Relaxed surfaces of NaPtPb2 (Cmcm)

Miller indices refer to the conventional cell with roughly a = 4.4 Å, b = 11.3 Å, c = 8.2 Å. A slab's termination, or an adsorbate's site, needn't be the most stable one. Unless it was free, the lattice is the bulk crystal's, which may come from another functional.

A (010) slab (6 Na, 12 Pb and 6 Pt atoms), relaxed in r2SCAN:
24
Lattice="4.412 0 0 0 8.0514 0 0 0 30.1721" pbc="T T F"
Na 0 6.039 7.71
Pb 2.206 0.403 8.236
Pb 2.206 3.623 8.236
Pt 0 2.013 9.149
Pt 2.206 6.039 9.893
Pb 0 4.383 10.685
Pb 0 7.694 10.685
Na 2.206 2.013 11.527
Na 2.206 6.039 13.001
Pb 0 0.364 13.891
Pb 0 3.662 13.891
Pt 2.206 2.013 14.63
Pt 0 6.039 15.542
Pb 2.206 4.389 16.281
Pb 2.206 7.688 16.281
Na 0 2.013 17.171
Na 0 6.039 18.645
Pb 2.206 0.357 19.487
Pb 2.206 3.668 19.487
Pt 0 2.013 20.279
Pt 2.206 6.039 21.023
Pb 0 4.429 21.936
Pb 0 7.648 21.936
Na 2.206 2.013 22.462

A (170) slab (14 Na, 28 Pb and 14 Pt atoms), relaxed in r2SCAN:
56
Lattice="8.0514 0 0 0 16.4303 0 0 0 25.4809" pbc="T T F"
Pb 4.357 13.759 7.637
Pb 7.72 13.759 7.637
Na 2.013 16.016 7.753
Pt 6.039 11.658 8.185
Pb 4.423 1.517 8.939
Pb 7.654 1.517 8.939
Pb 0.443 10.786 8.988
Pb 3.583 10.786 8.988
Na 2.013 3.779 9.12
Na 6.039 8.654 9.129
Pt 2.013 13.135 9.197
Pt 6.039 15.61 9.17
Pb 4.424 5.712 10.343
Pb 7.653 5.712 10.343
Pt 2.013 0.961 10.515
Pt 6.039 3.321 10.486
Na 2.013 8.04 10.561
Pb 0.37 15.057 10.574
Pb 3.656 15.057 10.574
Na 6.039 12.744 10.799
Pb 0.355 2.826 11.916
Pb 3.67 2.826 11.916
Pt 2.013 5.165 11.892
Pt 6.039 7.514 11.9
Pb 4.368 9.847 12.035
Pb 7.709 9.847 12.035
Na 2.013 12.142 12.038
Na 6.039 0.435 12.063
Na 6.039 4.601 13.443
Pb 0.343 6.896 13.445
Pb 3.683 6.896 13.445
Na 2.013 16.307 13.418
Pt 2.013 9.229 13.581
Pt 6.039 11.577 13.589
Pb 4.381 13.916 13.565
Pb 7.696 13.916 13.565
Na 2.013 3.999 14.682
Pb 4.396 1.686 14.907
Pb 7.681 1.686 14.907
Na 6.039 8.703 14.92
Pt 2.013 13.421 14.995
Pt 6.039 15.782 14.966
Pb 0.398 11.031 15.138
Pb 3.627 11.031 15.138
Pt 2.013 1.132 16.311
Pt 6.039 3.608 16.284
Na 2.013 8.089 16.352
Na 6.039 12.963 16.36
Pb 4.469 5.957 16.493
Pb 7.609 5.957 16.493
Pb 0.397 15.226 16.542
Pb 3.628 15.226 16.542
Pt 2.013 5.085 17.296
Na 6.039 0.726 17.728
Pb 0.332 2.984 17.844
Pb 3.694 2.984 17.844

A (041) slab (8 Na, 16 Pb and 8 Pt atoms), relaxed in r2SCAN with the first 14 atoms held:
32
Lattice="4.412 0 0 2.206 17.0529 0 0 0 24.7894" pbc="T T F"
Pt 2.206 10.464 10.821
Pb 4.412 12.273 10.993
Na 2.206 14.801 11.031
Na 4.412 2.038 11.108
Pb 2.206 4.566 11.147
Pt 4.412 6.374 11.318
Pb 4.412 9.154 12.08
Pb 2.206 0.081 12.71
Pt 2.206 2.861 13.471
Pb 4.412 4.67 13.643
Na 2.206 7.198 13.681
Na 2.206 11.488 13.758
Pb 4.412 14.016 13.797
Pt 2.206 15.824 13.968
Pb 2.206 15.434 7.436
Pb 2.206 2.66 8.012
Pt 4.412 1.075 8.451
Pb 2.206 12.311 8.451
Na 4.412 5.024 8.65
Na 4.412 9.823 8.731
Pt 4.412 14.091 8.813
Pb 4.412 16.806 9.517
Pb 2.206 7.651 9.98
Pb 4.412 1.585 14.809
Pb 4.412 9.483 15.272
Pt 4.412 12.198 15.976
Na 2.206 4.212 16.139
Na 4.412 16.465 16.059
Pt 2.206 8.161 16.338
Pb 2.206 13.978 16.339
Pb 4.412 6.576 16.778
Pb 2.206 10.855 17.353

A (130) slab (8 Na, 16 Pb and 8 Pt atoms), relaxed in r2SCAN:
32
Lattice="8.0514 0 0 0 8.6774 0 0 0 25.4766" pbc="T T F"
Na 6.039 3.864 8.02
Pt 6.039 7.117 8.126
Pb 4.344 0.608 8.255
Pb 7.733 0.608 8.255
Pb 0.442 6.022 8.572
Pb 3.584 6.022 8.572
Na 2.013 2.834 9.102
Pt 2.013 8.171 9.521
Pt 6.039 1.868 10.294
Na 6.039 7.238 10.944
Pb 4.377 4.04 11.099
Pb 7.7 4.04 11.099
Pb 0.362 0.78 11.476
Pb 3.664 0.78 11.476
Na 2.013 6.235 11.894
Pt 2.013 2.959 12.342
Pt 6.039 5.189 13.135
Na 6.039 1.912 13.582
Pb 4.388 7.367 14.001
Pb 7.69 7.367 14.001
Pb 0.351 4.107 14.378
Pb 3.674 4.107 14.378
Na 2.013 0.909 14.533
Pt 2.013 6.279 15.182
Pt 6.039 8.654 15.955
Na 6.039 5.313 16.375
Pb 4.468 2.126 16.905
Pb 7.61 2.126 16.905
Pb 0.319 7.539 17.222
Pb 3.707 7.539 17.222
Pt 2.013 1.03 17.35
Na 2.013 4.283 17.456
